Relaxed crystal structures

V6SnSi (Pm-3), relaxed in r2SCAN:
{"group": "Pm-3", "cell": {"a": 4.81}, "sites": [["V", "6f", 0.2668, 0, 0.5], ["Sn", "1a", 0, 0, 0], ["Si", "1b", 0.5, 0.5, 0.5]]}

HfTaV4 (F-43m), relaxed in r2SCAN:
{"group": "F-43m", "cell": {"a": 7.2}, "sites": [["Hf", "4a", 0, 0, 0], ["Ta", "4c", 0.25, 0.25, 0.25], ["V", "16e", 0.625, 0.625, 0.625]]}

Zr3V3C (Fd-3m), relaxed in r2SCAN:
{"group": "Fd-3m", "origin": 2, "cell": {"a": 12.302}, "sites": [["Zr", "48f", 0.4359, 0.125, 0.125], ["V", "16c", 0, 0, 0], ["V", "32e", 0.2012, 0.2012, 0.2012], ["C", "16d", 0.5, 0.5, 0.5]]}

ZrV (Fd-3m), relaxed in r2SCAN:
{"group": "Fd-3m", "origin": 2, "cell": {"a": 12.032}, "sites": [["Zr", "48f", 0.4297, 0.125, 0.125], ["V", "16c", 0, 0, 0], ["V", "32e", 0.2064, 0.2064, 0.2064]]}
